Relaxed structures: I41/amd ScVO4(101) on Fm-3m Na2Se(110)

2 cells of ScVO4(101) on 2 of Na2Se(110), with [010] along [001]; the film is strained by +4.3% and −0.6% in the plane and −2.3% along its normal. The learned potential PET-MAD placed the film on the substrate, for up to three pairs of terminations. DFT then relaxed up to 6 Å on each side of the interface, with the rest of the substrate held and the rest of the film rigid, and the same atoms of each slab alone.

The interface (32 Na, 64 O, 16 Sc, 16 Se and 16 V atoms), relaxed in r2SCAN+rVV10:
144
Lattice="0 6.7356 0 -9.5255 0 0 0 0 50.4" pbc="T T F"
Na -9.521 1.824 7.632
Na -4.758 1.824 7.632
Se -7.139 3.365 7.639
Se -2.377 3.365 7.639
Na -9.521 4.904 7.639
Na -4.758 4.904 7.639
Se -4.764 0.001 9.879
Se -0.001 0.001 9.879
Na -7.144 1.697 9.967
Na -2.382 1.697 9.967
Na -7.146 5.037 9.964
Na -2.384 5.037 9.964
Na -4.763 1.684 12.329
Na 0 1.684 12.329
Se -7.144 3.368 12.329
Se -2.381 3.368 12.329
Na -4.763 5.052 12.329
Na 0 5.052 12.329
Se -4.763 0 14.71
Se 0 0 14.71
Na -7.144 1.684 14.71
Na -2.381 1.684 14.71
Na -7.144 5.052 14.71
Na -2.381 5.052 14.71
Na -4.763 1.684 17.092
Na 0 1.684 17.092
Se -7.144 3.368 17.092
Se -2.381 3.368 17.092
Na -4.763 5.052 17.092
Na 0 5.052 17.092
Se -4.763 0 19.473
Se 0 0 19.473
Na -7.144 1.684 19.473
Na -2.381 1.684 19.473
Na -7.144 5.052 19.473
Na -2.381 5.052 19.473
Na -0.059 1.868 21.731
Na -4.82 4.861 21.728
Na -4.621 1.568 21.858
Se -7.138 3.3 21.899
Se -2.374 3.431 21.898
Na -9.388 5.162 21.857
Se -0.046 0.478 24.092
Na -6.94 1.419 24.073
Na -2.177 5.299 24.086
Se -4.81 6.242 24.093
Na -3.46 1.823 25.129
Na -8.224 4.892 25.124
O -5.058 3.103 26.408
O -0.293 3.606 26.407
Sc -4.753 5.163 26.548
Sc -9.516 1.545 26.55
O -4.984 0.463 26.939
O -2.15 1.557 26.881
O -6.914 5.153 26.879
O -0.222 6.245 26.938
O -2.753 4.988 27.145
O -7.517 1.72 27.159
V -5.78 1.847 27.381
V -1.018 4.86 27.378
V -6.823 5.13 28.549
V -2.058 1.582 28.552
O -0.331 1.673 28.68
O -5.095 5.036 28.677
O -5.604 1.941 29.075
O -0.843 4.761 29.071
O -2.838 0.277 29.326
O -2.918 2.879 29.276
O -7.674 3.828 29.276
O -7.608 6.429 29.325
Sc -7.962 1.76 29.635
Sc -3.208 4.949 29.642
Sc -4.173 1.667 30.729
Sc -8.939 5.022 30.728
O -9.393 0.327 31.068
O -9.28 2.959 31.058
O -4.543 3.724 31.065
O -4.598 6.351 31.057
O -6.761 1.661 31.309
O -1.999 5.017 31.309
O -2.277 1.69 31.874
V -0.546 1.665 31.875
V -5.309 5.033 31.875
O -7.04 5.058 31.874
O -4.659 1.643 32.935
V -6.39 1.673 32.938
O -9.422 5.011 32.935
V -1.627 5.04 32.938
O -0.168 1.664 33.507
O -4.931 5.031 33.507
O -7.083 0.37 33.802
O -7.103 2.981 33.786
O -2.32 3.738 33.802
O -2.34 6.348 33.786
Sc -2.826 1.671 34.055
Sc -7.588 5.038 34.055
Sc -8.391 1.666 35.193
Sc -3.628 5.034 35.193
O -4.131 2.966 35.441
O -8.894 6.333 35.441
O -4.11 0.357 35.464
O -8.873 3.724 35.464
O -1.526 1.675 35.742
O -6.288 5.043 35.742
O -6.556 1.69 36.309
V -4.825 1.665 36.31
V -0.062 5.033 36.31
O -1.793 5.058 36.309
O -8.938 1.643 37.37
V -1.143 1.673 37.373
V -5.906 5.04 37.373
O -4.175 5.011 37.37
O -4.446 1.664 37.942
O -9.209 5.031 37.942
O -1.876 0.363 38.188
O -1.854 2.991 38.189
O -6.639 3.731 38.188
O -6.617 6.359 38.189
Sc -7.057 1.674 38.512
Sc -2.295 5.042 38.512
Sc -3.216 1.665 39.604
Sc -7.979 5.032 39.604
O -8.324 0.353 39.899
O -8.331 2.975 39.89
O -3.562 3.72 39.899
O -3.568 6.343 39.89
O -5.792 1.674 40.317
O -1.029 5.041 40.317
O -1.337 1.658 40.544
O -6.099 5.026 40.544
V -9.102 1.663 40.667
V -4.34 5.031 40.667
O -3.661 1.659 41.933
O -8.424 5.026 41.933
V -5.439 1.666 41.975
V -0.676 5.033 41.975
O -9.004 1.667 42.304
O -4.242 5.034 42.304
Sc -1.703 1.663 42.507
Sc -6.466 5.031 42.507
O -6.072 0.288 42.748
O -1.309 3.656 42.748
O -6.06 3.042 42.758
O -1.298 6.41 42.758

The strained slab of I41/amd ScVO4(101) alone (64 O, 16 Sc and 16 V atoms), relaxed in r2SCAN+rVV10:
96
Lattice="0 6.7356 0 -9.5255 0 0 0 0 30.24" pbc="T T F"
O -5.123 0.288 6.991
O -5.123 3.046 6.995
O -0.36 3.656 6.991
O -0.36 6.414 6.995
Sc -9.493 1.667 7.241
Sc -4.731 5.035 7.241
O -2.189 1.666 7.453
O -6.952 5.034 7.453
O -7.534 1.668 7.818
V -5.756 1.666 7.765
O -2.771 5.035 7.817
V -0.994 5.034 7.764
V -2.087 1.669 9.089
V -6.849 5.037 9.089
O -0.326 1.67 9.213
O -5.088 5.038 9.213
O -5.398 1.662 9.425
O -0.636 5.029 9.425
O -2.858 0.353 9.857
O -2.869 2.981 9.856
O -7.621 3.72 9.857
O -7.632 6.349 9.856
Sc -7.96 1.667 10.151
Sc -3.198 5.035 10.151
Sc -4.163 1.662 11.227
Sc -8.926 5.03 11.227
O -9.328 0.346 11.573
O -9.302 2.97 11.566
O -4.565 3.714 11.573
O -4.539 6.338 11.566
O -6.68 1.658 11.784
O -1.917 5.025 11.784
O -2.258 1.691 12.376
V -0.527 1.666 12.377
V -5.29 5.034 12.377
O -7.021 5.059 12.376
O -4.64 1.644 13.437
V -6.371 1.674 13.439
O -9.403 5.012 13.437
V -1.608 5.042 13.439
O -0.149 1.665 14.009
O -4.912 5.032 14.009
O -7.064 0.371 14.304
O -7.084 2.982 14.288
O -2.301 3.739 14.304
O -2.321 6.35 14.288
Sc -2.807 1.672 14.557
Sc -7.569 5.039 14.557
Sc -8.372 1.667 15.695
Sc -3.61 5.035 15.695
O -4.112 2.967 15.943
O -8.875 6.335 15.943
O -4.091 0.358 15.966
O -8.854 3.726 15.966
O -1.507 1.677 16.244
O -6.269 5.044 16.244
O -6.537 1.691 16.811
V -4.806 1.666 16.812
V -0.043 5.034 16.812
O -1.774 5.059 16.811
O -8.919 1.644 17.872
V -1.124 1.674 17.874
V -5.887 5.042 17.874
O -4.156 5.012 17.872
O -4.427 1.665 18.444
O -9.19 5.032 18.444
O -1.857 0.365 18.69
O -1.836 2.992 18.691
O -6.62 3.732 18.69
O -6.598 6.36 18.691
Sc -7.038 1.675 19.014
Sc -2.276 5.043 19.014
Sc -3.197 1.666 20.105
Sc -7.96 5.034 20.105
O -8.306 0.354 20.4
O -8.312 2.976 20.392
O -3.543 3.722 20.4
O -3.549 6.344 20.392
O -5.773 1.675 20.818
O -1.01 5.043 20.818
O -1.318 1.659 21.045
O -6.081 5.027 21.045
V -9.083 1.664 21.169
V -4.321 5.032 21.169
O -3.642 1.66 22.434
O -8.405 5.027 22.434
V -5.42 1.667 22.477
V -0.657 5.034 22.477
O -8.985 1.668 22.806
O -4.223 5.036 22.806
Sc -1.684 1.665 23.008
Sc -6.447 5.032 23.008
O -6.053 0.289 23.249
O -1.29 3.657 23.249
O -6.042 3.043 23.259
O -1.279 6.411 23.259
